Relaxed structures: Fm-3m NaBr(110) on P2/c InTaO4(110)

3 cells of NaBr(110) on 2 of InTaO4(110), with [1-1-2] along [1-10]; the film is strained by +4.7% and +1.0% in the plane and −2.0% along its normal. The learned potential PET-MAD placed the film on the substrate, for up to three pairs of terminations. DFT then relaxed up to 6 Å on each side of the interface, with the rest of the substrate held and the rest of the film rigid, and the same atoms of each slab alone.

The interface (27 Br, 20 In, 27 Na, 80 O and 20 Ta atoms), relaxed in r2SCAN+rVV10:
174
Lattice="-0.1122 7.5374 0 -10.3241 0 0 0 0 50.4" pbc="T T F"
O -8.974 1.103 6.944
O -3.812 1.103 6.944
O -8.515 4.595 7.001
O -3.353 4.595 7.001
In -8.726 6.629 7.582
In -3.564 6.629 7.582
Ta -8.996 2.865 7.666
Ta -3.834 2.865 7.666
O -5.554 3.23 8.085
O -0.392 3.23 8.085
O -6.874 7.229 8.214
O -1.712 7.229 8.214
O -8.117 2.599 9.291
O -2.955 2.599 9.291
O -9.749 6.267 9.39
O -4.587 6.267 9.39
Ta -6.271 7.185 9.949
Ta -1.109 7.185 9.949
In -6.273 3.436 10.013
In -1.111 3.436 10.013
O -5.437 1.384 10.195
O -0.275 1.384 10.195
O -7.209 5.309 10.221
O -2.047 5.309 10.221
O -7.823 0.034 10.994
O -2.661 0.034 10.994
O -9.64 3.963 11.062
O -4.478 3.963 11.062
In -8.837 1.865 11.274
In -3.675 1.865 11.274
Ta -8.861 5.675 11.256
Ta -3.699 5.675 11.256
O -5.333 6.632 11.793
O -0.171 6.632 11.793
O -7.071 2.865 11.958
O -1.909 2.865 11.958
O -8.115 5.548 12.986
O -2.953 5.548 12.986
O -9.806 1.784 13.144
O -4.644 1.784 13.144
Ta -6.284 2.767 13.677
Ta -1.122 2.767 13.677
In -6.34 6.556 13.66
In -1.178 6.556 13.66
O -7.225 0.878 13.901
O -2.063 0.878 13.901
O -5.534 4.492 13.869
O -0.372 4.492 13.869
O -7.925 3.117 14.738
O -2.763 3.117 14.738
O -9.728 7.04 14.771
O -4.566 7.04 14.771
Ta -8.865 1.229 14.963
Ta -3.703 1.229 14.963
In -8.921 4.977 14.98
In -3.759 4.977 14.98
O -5.344 2.212 15.495
O -0.181 2.212 15.495
O -7.147 5.985 15.653
O -1.985 5.985 15.653
O -8.115 1.113 16.695
O -2.953 1.113 16.695
O -9.918 4.886 16.853
O -4.756 4.886 16.853
In -6.34 2.121 17.369
In -1.178 2.121 17.369
Ta -6.397 5.87 17.386
Ta -1.234 5.87 17.386
O -5.534 0.058 17.578
O -0.372 0.058 17.578
O -7.337 3.981 17.611
O -2.175 3.981 17.611
O -8.037 6.22 18.448
O -2.875 6.22 18.448
O -9.728 2.606 18.48
O -4.566 2.606 18.48
In -8.921 0.543 18.689
In -3.759 0.543 18.689
Ta -8.977 4.332 18.672
Ta -3.816 4.332 18.672
O -5.456 5.315 19.205
O -0.294 5.315 19.205
O -7.147 1.551 19.363
O -1.985 1.551 19.363
O -8.202 4.202 20.378
O -3.067 4.241 20.406
O -9.937 0.453 20.534
O -4.758 0.453 20.596
Ta -6.392 1.412 21.088
Ta -1.255 1.409 21.098
In -6.416 5.213 21.072
In -1.296 5.24 21.061
O -5.613 3.122 21.327
O -0.512 3.144 21.286
O -7.432 7.064 21.287
O -2.295 7.076 21.374
O -2.898 1.794 22.136
O -9.852 5.697 22.112
O -8.034 1.77 22.152
In -9.056 3.631 22.336
O -4.68 5.713 22.269
Ta -9.073 7.399 22.342
In -3.816 3.674 22.387
Ta -3.926 7.461 22.492
O -0.264 0.861 22.902
O -5.527 0.791 23.032
O -7.27 4.595 22.955
O -2.025 4.626 23.095
O -8.462 7.233 24.081
O -3.207 7.492 24.181
O -4.579 3.663 24.331
O -9.802 3.853 24.299
Ta -6.401 4.03 24.531
Ta -1.188 4.285 24.723
In -6.654 0.443 24.836
In -1.123 0.521 24.767
O -1.747 2.483 25.058
O -7.095 2.458 25.237
O -0.962 6.09 25.383
Na -3.788 2.174 25.848
O -6.74 5.287 25.761
Br -5.347 0.184 26.993
Br -9.717 1.288 26.974
Na -8.043 3.803 27.082
Br -2.607 4.271 27.313
Na -0.975 6.488 27.6
Na -7.681 0.448 29.076
Na -4.453 5.465 29.147
Na -0.951 2.79 29.181
Br -6.143 3.061 29.161
Br -9.414 5.295 29.18
Br -2.581 0.377 29.274
Na -4.356 1.719 31.136
Br -9.461 1.617 31.163
Br -2.633 4.18 31.213
Br -6.131 6.735 31.156
Na -7.77 4.154 31.251
Na -0.948 6.662 31.251
Na -7.737 0.408 33.255
Br -2.575 0.408 33.255
Br -6.054 2.92 33.255
Na -0.892 2.92 33.255
Br -9.532 5.433 33.255
Na -4.37 5.433 33.255
Br -9.476 1.664 35.296
Na -4.314 1.664 35.296
Na -7.793 4.177 35.296
Br -2.631 4.177 35.296
Br -6.11 6.689 35.296
Na -0.948 6.689 35.296
Na -7.737 0.408 37.338
Br -2.575 0.408 37.338
Br -6.054 2.92 37.338
Na -0.892 2.92 37.338
Br -9.532 5.433 37.338
Na -4.37 5.433 37.338
Br -9.476 1.665 39.391
Na -4.319 1.665 39.35
Na -7.798 4.177 39.35
Br -2.631 4.177 39.391
Br -6.109 6.69 39.391
Na -0.952 6.69 39.35
Br -2.576 0.409 41.404
Br -6.055 2.922 41.404
Br -9.534 5.434 41.404
Na -7.732 0.411 41.52
Na -0.887 2.924 41.52
Na -4.366 5.436 41.52
Na -4.316 1.67 43.268
Na -7.795 4.182 43.268
Na -0.95 6.694 43.268
Br -9.475 1.662 43.481
Br -2.63 4.175 43.481
Br -6.109 6.687 43.481

The strained slab of Fm-3m NaBr(110) alone (27 Br and 27 Na atoms), relaxed in r2SCAN+rVV10:
54
Lattice="-0.1122 7.5374 0 -10.3241 0 0 0 0 30.24" pbc="T T F"
Br -9.476 1.656 6.935
Br -2.63 4.17 6.938
Br -6.108 6.684 6.933
Na -4.324 1.656 7.146
Na -7.799 4.176 7.141
Na -0.959 6.683 7.145
Na -7.739 0.402 8.888
Na -0.888 2.916 8.891
Na -4.371 5.429 8.889
Br -2.579 0.407 9.015
Br -6.058 2.918 9.013
Br -9.534 5.433 9.014
Br -9.478 1.663 11.03
Br -2.632 4.175 11.033
Br -6.11 6.688 11.031
Na -4.315 1.665 11.069
Na -7.794 4.175 11.069
Na -0.953 6.685 11.071
Na -7.737 0.407 13.08
Br -2.575 0.407 13.08
Br -6.054 2.92 13.08
Na -0.892 2.92 13.08
Br -9.533 5.432 13.08
Na -4.37 5.432 13.08
Br -9.476 1.663 15.122
Na -4.314 1.663 15.122
Na -7.793 4.176 15.122
Br -2.631 4.176 15.122
Br -6.11 6.688 15.122
Na -0.948 6.688 15.122
Na -7.737 0.407 17.164
Br -2.575 0.407 17.164
Br -6.054 2.92 17.164
Na -0.892 2.92 17.164
Br -9.533 5.432 17.164
Na -4.37 5.432 17.164
Br -9.476 1.664 19.217
Na -4.319 1.664 19.176
Na -7.798 4.176 19.176
Br -2.631 4.176 19.217
Br -6.109 6.689 19.217
Na -0.952 6.689 19.176
Br -2.577 0.409 21.229
Br -6.055 2.921 21.229
Br -9.534 5.434 21.229
Na -7.732 0.41 21.346
Na -0.887 2.923 21.346
Na -4.366 5.435 21.346
Na -4.316 1.669 23.094
Na -7.795 4.181 23.094
Na -0.95 6.694 23.094
Br -9.475 1.661 23.307
Br -2.63 4.174 23.307
Br -6.109 6.686 23.307
